Relaxed surfaces of TlRh2O4 (P21/m)

Miller indices refer to the conventional cell with roughly a = 5.3 Å, b = 6.1 Å, c = 6.6 Å, beta = 104.4°. A slab's termination, or an adsorbate's site, needn't be the most stable one. Unless it was free, the lattice is the bulk crystal's, which may come from another functional.

A (001) slab with O added as an adsorbate (O17Rh8Tl4), relaxed in r2SCAN with the first 19 atoms held:
29
Lattice="5.3091 0 0 0 6.1341 0 0 0 27.1121" pbc="T T F"
Tl 2.806 1.534 6.249
O 1.92 0.017 8.102
O 4.541 1.534 8.116
O 1.92 3.05 8.102
O 4.557 4.601 8.2
Rh 1.02 1.534 9.096
Rh 3.675 3.07 9.12
Rh 1.031 4.601 9.083
Rh 3.675 6.132 9.12
O 2.781 1.534 10.084
O 0.149 3.077 10.076
O 2.788 4.601 10.089
O 0.149 6.124 10.076
Tl 4.403 4.601 12.258
Tl 1.291 1.534 12.354
O 0.237 0.01 14.536
O 2.906 1.534 14.523
O 0.237 3.057 14.536
O 2.913 4.601 14.528
Rh 2.031 0.007 15.511
Rh 4.663 1.534 15.538
Rh 2.031 3.061 15.511
Rh 4.655 4.601 15.511
O 1.145 1.534 16.386
O 3.78 3.071 16.511
O 1.126 4.601 16.513
O 3.78 6.131 16.511
O 1.156 4.601 17.912
Tl 3.674 4.601 18.694

A (001) slab with Cl added as an adsorbate (ClO16Rh8Tl4), relaxed in r2SCAN with the first 19 atoms held:
29
Lattice="5.3091 0 0 0 6.1341 0 0 0 27.1121" pbc="T T F"
Tl 2.806 1.534 6.249
O 1.92 0.017 8.102
O 4.541 1.534 8.116
O 1.92 3.05 8.102
O 4.557 4.601 8.2
Rh 1.02 1.534 9.096
Rh 3.675 3.07 9.12
Rh 1.031 4.601 9.083
Rh 3.675 6.132 9.12
O 2.781 1.534 10.084
O 0.149 3.077 10.076
O 2.788 4.601 10.089
O 0.149 6.124 10.076
Tl 4.403 4.601 12.258
Tl 1.291 1.534 12.354
O 0.237 0.01 14.536
O 2.906 1.534 14.523
O 0.237 3.057 14.536
O 2.913 4.601 14.528
Rh 2.023 0.003 15.507
Rh 4.662 1.534 15.541
Rh 2.023 3.064 15.507
Rh 4.669 4.601 15.524
O 1.128 1.534 16.414
O 1.16 4.601 16.407
O 3.768 3.102 16.516
O 3.768 6.099 16.516
Tl 3.278 4.601 18.674
Cl 0.593 4.6 19.501

A (001) slab with Cl added as an adsorbate (ClO16Rh8Tl4), relaxed in r2SCAN with the first 19 atoms held:
29
Lattice="5.3091 0 0 0 6.1341 0 0 0 27.1121" pbc="T T F"
Tl 2.806 1.534 6.249
O 1.92 0.017 8.102
O 4.541 1.534 8.116
O 1.92 3.05 8.102
O 4.557 4.601 8.2
Rh 1.02 1.534 9.096
Rh 3.675 3.07 9.12
Rh 1.031 4.601 9.083
Rh 3.675 6.132 9.12
O 2.781 1.534 10.084
O 0.149 3.077 10.076
O 2.788 4.601 10.089
O 0.149 6.124 10.076
Tl 4.403 4.601 12.258
Tl 1.291 1.534 12.354
O 0.237 0.01 14.536
O 2.906 1.534 14.523
O 0.237 3.057 14.536
O 2.913 4.601 14.528
Rh 4.656 1.53 15.542
Rh 2.027 3.076 15.515
Rh 4.669 4.601 15.535
Rh 2.026 6.13 15.506
O 1.139 1.533 16.367
O 3.778 3.086 16.466
O 1.154 4.607 16.483
O 3.769 6.105 16.501
Tl 2.602 4.942 18.773
Cl 2.277 1.463 19.277
